Relaxed structures: Fm-3m Na2O(111) on P63/mmc MoTe2(0001)

7 cells of Na2O(111) on 9 of MoTe2(0001), with [3-1-2] along [11-20]; the film is strained by +4.1% and +4.1% in the plane and −2.5% along its normal. The learned potential PET-MAD placed the film on the substrate, for up to three pairs of terminations. DFT then relaxed up to 6 Å on each side of the interface, with the rest of the substrate held and the rest of the film rigid, and the same atoms of each slab alone.

The interface (36 Mo, 84 Na, 42 O and 72 Te atoms), relaxed in r2SCAN+rVV10:
234
Lattice="10.6375 0 0 -5.3187 9.2123 0 0 0 60.48" pbc="T T F"
Te 1.768 1.024 7.866
Te 5.314 1.024 7.866
Te 8.86 1.024 7.866
Te -0.005 4.094 7.866
Te 3.541 4.094 7.866
Te 7.087 4.094 7.866
Te -1.778 7.165 7.866
Te 1.768 7.165 7.866
Te 5.314 7.165 7.866
Mo -0.007 2.048 9.655
Mo 3.539 2.048 9.655
Mo 7.085 2.048 9.655
Mo -1.78 5.119 9.655
Mo 1.766 5.119 9.655
Mo 5.312 5.119 9.655
Mo -3.553 8.19 9.655
Mo -0.007 8.19 9.655
Mo 3.539 8.19 9.655
Te 1.767 1.024 11.449
Te 5.313 1.024 11.449
Te 8.859 1.024 11.449
Te -0.006 4.094 11.449
Te 3.54 4.094 11.449
Te 7.086 4.094 11.449
Te -1.779 7.165 11.449
Te 1.767 7.165 11.449
Te 5.313 7.165 11.449
Te 0 2.047 14.927
Te 3.546 2.047 14.927
Te 7.092 2.047 14.927
Te -1.773 5.118 14.927
Te 1.773 5.118 14.927
Te 5.319 5.118 14.927
Te -3.546 8.189 14.927
Te 0 8.189 14.927
Te 3.546 8.189 14.927
Mo 1.773 1.024 16.722
Mo 5.319 1.024 16.722
Mo 8.865 1.024 16.722
Mo 0 4.094 16.722
Mo 3.546 4.094 16.722
Mo 7.092 4.094 16.722
Mo -1.773 7.165 16.722
Mo 1.773 7.165 16.722
Mo 5.319 7.165 16.722
Te 0 2.047 18.518
Te 3.546 2.047 18.518
Te 7.092 2.047 18.518
Te -1.773 5.118 18.518
Te 1.773 5.118 18.518
Te 5.319 5.118 18.518
Te -3.546 8.189 18.518
Te 0 8.189 18.518
Te 3.546 8.189 18.518
Te 1.773 1.024 22.047
Te 5.319 1.024 22.047
Te 8.865 1.024 22.047
Te 0 4.094 22.047
Te 3.546 4.094 22.047
Te 7.092 4.094 22.047
Te -1.773 7.165 22.047
Te 1.773 7.165 22.047
Te 5.319 7.165 22.047
Mo 0 2.047 23.842
Mo 3.546 2.047 23.842
Mo 7.092 2.047 23.842
Mo -1.773 5.118 23.842
Mo 1.773 5.118 23.842
Mo 5.319 5.118 23.842
Mo -3.546 8.189 23.842
Mo 0 8.189 23.842
Mo 3.546 8.189 23.842
Te 1.773 1.024 25.638
Te 5.319 1.024 25.638
Te 8.865 1.024 25.638
Te 0 4.094 25.638
Te 3.546 4.094 25.638
Te 7.092 4.094 25.638
Te -1.773 7.165 25.638
Te 1.773 7.165 25.638
Te 5.319 7.165 25.638
Te 0.013 2.039 29.118
Te 3.558 2.034 29.119
Te 7.104 2.041 29.117
Te -1.766 5.114 29.118
Te 1.785 5.111 29.114
Te 5.333 5.112 29.118
Te -3.534 8.184 29.117
Te 0.011 8.184 29.117
Te 3.564 8.186 29.117
Mo 1.785 1.013 30.914
Mo 5.336 1.017 30.913
Mo 8.877 1.021 30.913
Mo 0.009 4.089 30.907
Mo 3.56 4.083 30.908
Mo 7.103 4.084 30.913
Mo -1.764 7.162 30.912
Mo 1.789 7.161 30.906
Mo 5.336 7.16 30.912
Te 0.006 2.047 32.705
Te 3.558 2.038 32.704
Te 7.106 2.041 32.72
Te -1.763 5.116 32.702
Te 1.785 5.112 32.681
Te 5.329 5.103 32.703
Te -3.533 8.181 32.716
Te 0.022 8.184 32.701
Te 3.563 8.182 32.7
Na 1.139 1.139 35.699
Na 4.938 2.461 35.693
Na -1.919 3.761 35.701
Na 5.675 6.419 35.711
Na -1.162 7.713 35.718
Na 2.635 9.055 35.708
Na 1.887 5.092 35.789
O 5.68 0.273 36.491
O 9.476 1.576 36.489
O 2.644 2.896 36.497
O 6.448 4.212 36.489
O -0.397 5.529 36.497
O 3.406 6.847 36.5
O -3.434 8.163 36.486
Na 3.41 0.713 37.227
Na 7.198 2.022 37.23
Na 0.354 3.321 37.225
Na 4.182 4.644 37.229
Na -2.677 5.959 37.224
Na 1.121 7.301 37.229
Na 4.918 8.606 37.229
Na 5.679 0.269 38.82
Na 9.477 1.58 38.818
Na 2.64 2.898 38.819
Na 6.447 4.215 38.819
Na -0.398 5.528 38.815
Na 3.404 6.843 38.818
Na -3.434 8.162 38.812
O 3.403 0.704 39.561
O 7.202 2.021 39.562
O 0.362 3.334 39.56
O 4.165 4.652 39.561
O -2.677 5.968 39.56
O 1.123 7.286 39.561
O 4.923 8.601 39.561
Na 1.124 1.141 40.313
Na 4.923 2.461 40.314
Na -1.915 3.774 40.315
Na 1.883 5.093 40.313
Na 5.685 6.41 40.313
Na -1.156 7.722 40.312
Na 2.644 9.039 40.313
Na 3.402 0.704 41.891
Na 7.202 2.021 41.891
Na 0.363 3.337 41.891
Na 4.162 4.653 41.891
Na -2.676 5.969 41.891
Na 1.123 7.285 41.891
Na 4.922 8.601 41.891
O 1.123 1.144 42.643
O 4.922 2.46 42.643
O -1.916 3.776 42.643
O 1.883 5.092 42.643
O 5.682 6.408 42.643
O -1.156 7.724 42.643
O 2.643 9.04 42.643
Na 5.682 0.266 43.399
Na 9.481 1.582 43.399
Na 2.643 2.898 43.399
Na 6.442 4.214 43.399
Na -0.396 5.53 43.399
Na 3.403 6.846 43.399
Na -3.436 8.162 43.399
Na 1.123 1.143 44.963
Na 4.922 2.459 44.963
Na -1.916 3.775 44.963
Na 1.883 5.091 44.963
Na 5.682 6.407 44.963
Na -1.156 7.723 44.963
Na 2.643 9.039 44.963
O 5.682 0.267 45.715
O 9.481 1.583 45.715
O 2.643 2.899 45.715
O 6.442 4.215 45.715
O -0.397 5.531 45.715
O 3.403 6.847 45.715
O -3.436 8.163 45.715
Na 3.403 0.705 46.471
Na 7.202 2.021 46.471
Na 0.363 3.337 46.471
Na 4.162 4.653 46.471
Na -2.676 5.969 46.471
Na 1.123 7.285 46.471
Na 4.922 8.601 46.471
Na 5.682 0.266 48.036
Na 9.481 1.582 48.036
Na 2.643 2.898 48.036
Na 6.442 4.214 48.036
Na -0.397 5.53 48.036
Na 3.403 6.846 48.036
Na -3.436 8.162 48.036
O 3.406 0.709 48.789
O 7.205 2.025 48.789
O 0.366 3.341 48.789
O 4.166 4.657 48.789
O -2.673 5.973 48.789
O 1.126 7.29 48.789
O 4.925 8.606 48.789
Na 1.124 1.138 49.533
Na 4.923 2.454 49.533
Na -1.915 3.77 49.533
Na 1.884 5.086 49.533
Na 5.683 6.402 49.533
Na -1.155 7.718 49.533
Na 2.644 9.034 49.533
Na 3.403 0.709 51.103
Na 7.202 2.025 51.103
Na 0.364 3.341 51.103
Na 4.163 4.657 51.103
Na -2.676 5.973 51.103
Na 1.123 7.289 51.103
Na 4.923 8.605 51.103
O 1.121 1.142 51.87
O 4.92 2.458 51.87
O -1.918 3.774 51.87
O 1.881 5.09 51.87
O 5.68 6.406 51.87
O -1.158 7.722 51.87
O 2.641 9.038 51.87
Na 5.685 0.265 52.635
Na 9.485 1.581 52.635
Na 2.646 2.897 52.635
Na 6.445 4.213 52.635
Na -0.393 5.529 52.635
Na 3.406 6.845 52.635
Na -3.432 8.161 52.635

The strained slab of Fm-3m Na2O(111) alone (84 Na and 42 O atoms), relaxed in r2SCAN+rVV10:
126
Lattice="10.6375 0 0 -5.3187 9.2123 0 0 0 30.24" pbc="T T F"
Na 1.123 1.144 6.656
Na 4.922 2.461 6.656
Na -1.916 3.776 6.656
Na 1.883 5.093 6.656
Na 5.682 6.409 6.656
Na -1.157 7.725 6.656
Na 2.643 9.041 6.656
O 5.681 0.267 7.419
O 9.48 1.583 7.419
O 2.642 2.899 7.419
O 6.441 4.215 7.419
O -0.397 5.532 7.419
O 3.402 6.848 7.419
O -3.437 8.164 7.419
Na 3.401 0.706 8.176
Na 7.201 2.022 8.176
Na 0.362 3.338 8.176
Na 4.161 4.654 8.176
Na -2.677 5.97 8.176
Na 1.122 7.286 8.176
Na 4.921 8.602 8.176
Na 5.68 0.268 9.75
Na 9.479 1.584 9.75
Na 2.641 2.9 9.75
Na 6.44 4.216 9.75
Na -0.399 5.532 9.75
Na 3.4 6.848 9.75
Na -3.438 8.164 9.75
O 3.4 0.706 10.506
O 7.199 2.022 10.506
O 0.361 3.338 10.506
O 4.16 4.654 10.506
O -2.678 5.971 10.506
O 1.121 7.287 10.506
O 4.92 8.603 10.506
Na 1.121 1.145 11.255
Na 4.92 2.461 11.255
Na -1.919 3.777 11.255
Na 1.881 5.093 11.255
Na 5.68 6.409 11.255
Na -1.159 7.725 11.255
Na 2.64 9.041 11.255
Na 3.399 0.706 12.829
Na 7.199 2.022 12.829
Na 0.36 3.338 12.829
Na 4.159 4.655 12.829
Na -2.679 5.971 12.829
Na 1.12 7.287 12.829
Na 4.919 8.603 12.829
O 1.12 1.146 13.581
O 4.919 2.462 13.581
O -1.919 3.778 13.581
O 1.88 5.094 13.581
O 5.679 6.41 13.581
O -1.159 7.726 13.581
O 2.64 9.042 13.581
Na 5.679 0.268 14.337
Na 9.478 1.584 14.337
Na 2.64 2.9 14.337
Na 6.439 4.216 14.337
Na -0.4 5.532 14.337
Na 3.4 6.848 14.337
Na -3.439 8.164 14.337
Na 1.12 1.145 15.902
Na 4.919 2.461 15.902
Na -1.919 3.777 15.902
Na 1.88 5.093 15.902
Na 5.679 6.409 15.902
Na -1.159 7.725 15.902
Na 2.64 9.041 15.902
O 5.679 0.269 16.654
O 9.478 1.585 16.654
O 2.64 2.901 16.654
O 6.439 4.217 16.654
O -0.4 5.533 16.654
O 3.4 6.849 16.654
O -3.439 8.165 16.654
Na 3.399 0.707 17.409
Na 7.199 2.023 17.409
Na 0.36 3.339 17.409
Na 4.159 4.655 17.409
Na -2.679 5.971 17.409
Na 1.12 7.287 17.409
Na 4.919 8.603 17.409
Na 5.679 0.268 18.974
Na 9.478 1.584 18.974
Na 2.64 2.9 18.974
Na 6.439 4.216 18.974
Na -0.4 5.532 18.974
Na 3.399 6.848 18.974
Na -3.439 8.164 18.974
O 3.403 0.711 19.727
O 7.202 2.027 19.727
O 0.363 3.343 19.727
O 4.163 4.659 19.727
O -2.676 5.976 19.727
O 1.123 7.292 19.727
O 4.922 8.608 19.727
Na 1.121 1.14 20.471
Na 4.92 2.456 20.471
Na -1.918 3.772 20.471
Na 1.881 5.088 20.471
Na 5.68 6.404 20.471
Na -1.158 7.721 20.471
Na 2.641 9.037 20.471
Na 3.4 0.711 22.041
Na 7.199 2.027 22.041
Na 0.36 3.343 22.041
Na 4.16 4.659 22.041
Na -2.679 5.975 22.041
Na 1.12 7.291 22.041
Na 4.919 8.607 22.041
O 1.118 1.144 22.809
O 4.917 2.46 22.809
O -1.921 3.776 22.809
O 1.878 5.092 22.809
O 5.677 6.408 22.809
O -1.161 7.724 22.809
O 2.638 9.04 22.809
Na 5.682 0.267 23.574
Na 9.481 1.583 23.574
Na 2.643 2.899 23.574
Na 6.442 4.215 23.574
Na -0.396 5.531 23.574
Na 3.403 6.847 23.574
Na -3.435 8.163 23.574
